Relaxed point defects in Ta2IrAl3 (Pm)

Each is one defect in a periodic cell, named by the atoms that it adds and removes. Nearby atoms may have rearranged, and its site needn't be the most stable one. Unless it was free, the lattice is the bulk crystal's, which may come from another functional.

One Ta vacancy (Al24Ir8Ta15), relaxed in r2SCAN:
47
Lattice="5.0834 -8.1629 0.0005 -5.0834 -8.1629 -0.0005 -5.0104 0 -8.8227" pbc="T T T"
Al -7.551 -8.131 -8.803
Ta -5.023 -6.689 -8.697
Al -6.287 -4.083 -8.156
Al -3.77 -4.067 -8.189
Al -6.296 -12.209 -8.139
Al -3.765 -12.194 -8.109
Ir -7.504 -10.191 -7.293
Ir -2.509 -10.203 -7.288
Ir -2.381 -6.119 -7.291
Ir -7.688 -6.097 -7.235
Al -1.199 -8.217 -6.561
Al 1.299 -8.213 -6.541
Al -6.281 -8.107 -6.526
Al -3.78 -8.136 -6.546
Ta 0.068 -10.726 -5.889
Ta -4.999 -5.559 -5.918
Al -2.581 -4.059 -5.867
Al -2.389 -12.211 -5.814
Ta -5.108 -10.692 -5.768
Al 0.011 -5.712 -5.772
Ta -2.482 -14.836 -4.442
Ta -2.528 -9.72 -4.364
Ir -5.018 -8.21 -4.397
Ir 0.004 -8.083 -4.417
Ta -2.459 -6.567 -4.397
Ta -2.519 -1.504 -4.364
Ir -1.173 -4.11 -3.837
Ir -1.205 -12.181 -3.683
Al -3.692 -4.034 -3.672
Al -3.689 -12.355 -3.623
Al -5.077 -6.102 -3.026
Al 0.041 -10.086 -2.946
Al -5.059 -10.29 -2.845
Al 1.249 -7.757 -2.259
Al -3.746 -8.158 -2.199
Al 3.756 -8.172 -2.205
Al -1.254 -7.9 -2.202
Al -0.084 -4.581 -1.612
Al -0.018 -12.196 -1.451
Ta -2.522 -10.71 -1.46
Ta 2.55 -10.739 -1.469
Ta -2.644 -5.548 -1.425
Ta 2.625 -5.531 -1.435
Ta -0.017 -14.815 -0.002
Ta -0.02 -9.619 -0.003
Al 2.484 -8.173 -0.01
Ta -0.001 -1.436 -0.002

One Ir vacancy (Al24Ir7Ta16), relaxed in r2SCAN:
47
Lattice="5.0834 -8.1629 0.0005 -5.0834 -8.1629 -0.0005 -5.0104 0 -8.8227" pbc="T T T"
Al -7.568 -8.15 -8.789
Al -2.485 -8.176 -8.789
Ta -5.015 -6.686 -8.818
Ta -5.015 -1.477 -8.818
Al -6.274 -12.244 -8.067
Al -6.292 -4.081 -8.071
Al -3.749 -4.081 -8.089
Al -3.76 -12.244 -8.02
Ir -7.534 -10.193 -7.275
Ir -2.499 -10.202 -7.27
Ir -7.583 -6.123 -7.27
Ir -2.45 -6.132 -7.274
Al -6.285 -8.155 -6.517
Al -3.796 -8.152 -6.541
Al -1.201 -8.171 -6.516
Al 1.288 -8.174 -6.541
Ta 0.084 -10.736 -5.935
Ta -4.999 -5.59 -5.936
Ta -5.012 -10.748 -5.839
Ta 0.071 -5.577 -5.838
Al -2.466 -4.081 -5.813
Al -2.294 -12.244 -5.691
Ta -2.554 -14.855 -4.377
Ta -2.554 -9.633 -4.377
Ir -5.055 -8.16 -4.387
Ir 0.028 -8.166 -4.387
Ta -2.539 -6.634 -4.385
Ta -2.539 -1.529 -4.385
Al -3.696 -4.081 -3.683
Ir -1.2 -4.081 -3.696
Al -3.505 -12.244 -3.572
Al -0.181 -10.317 -3.084
Al -5.265 -6.009 -3.085
Al -5.059 -10.213 -2.971
Al 0.025 -6.113 -2.971
Al 1.283 -8.26 -2.186
Al -1.32 -8.173 -2.187
Al 3.764 -8.153 -2.186
Al -3.8 -8.066 -2.187
Al -0.035 -12.244 -1.407
Ta 2.531 -10.764 -1.418
Ta -2.554 -10.729 -1.409
Ta -2.552 -5.562 -1.419
Ta 2.529 -5.597 -1.409
Al -0.045 -4.081 -1.426
Ta -0.012 -14.839 -0.001
Ta -0.012 -9.65 -0.001

One Al vacancy (Al23Ir8Ta16), relaxed in r2SCAN:
47
Lattice="5.0834 -8.1629 0.0005 -5.0834 -8.1629 -0.0005 -5.0104 0 -8.8227" pbc="T T T"
Ta -5.05 -9.67 -8.775
Al -7.58 -8.163 -8.798
Ta -5.05 -6.656 -8.775
Al -3.765 -12.257 -8.078
Al -6.285 -12.235 -8.084
Al -6.285 -4.091 -8.084
Al -3.765 -4.069 -8.078
Ir -7.569 -10.197 -7.271
Ir -2.465 -10.197 -7.296
Ir -7.569 -6.129 -7.271
Ir -2.465 -6.129 -7.296
Al -3.779 -8.163 -6.55
Al -1.206 -8.163 -6.587
Al 1.283 -8.163 -6.569
Al -6.277 -8.163 -6.524
Ta -5.015 -10.746 -5.868
Ta -5.015 -5.58 -5.868
Al -2.483 -12.233 -5.809
Ta 0.048 -10.74 -5.84
Ta 0.048 -5.586 -5.84
Al -2.483 -4.093 -5.809
Ta -2.524 -14.79 -4.449
Ta -2.474 -9.7 -4.362
Ir -5.016 -8.163 -4.406
Ir 0.028 -8.163 -4.442
Ta -2.474 -6.626 -4.362
Ta -2.524 -1.536 -4.449
Al -3.682 -12.251 -3.654
Ir -1.184 -12.163 -3.695
Ir -1.184 -4.163 -3.695
Al -3.682 -4.074 -3.654
Al -5.12 -10.208 -2.979
Al -5.12 -6.118 -2.979
Al 0.232 -10.068 -2.877
Al 0.232 -6.257 -2.877
Al 3.535 -8.163 -2.286
Al -3.78 -8.163 -2.192
Al -1.23 -8.163 -2.144
Al -0.031 -12.21 -1.437
Ta 2.573 -10.79 -1.422
Ta -2.539 -10.737 -1.434
Ta -2.539 -5.589 -1.434
Ta 2.573 -5.536 -1.422
Al -0.031 -4.116 -1.437
Al 2.339 -8.163 -0.099
Ta -0.033 -14.85 -0.028
Ta -0.033 -1.476 -0.028
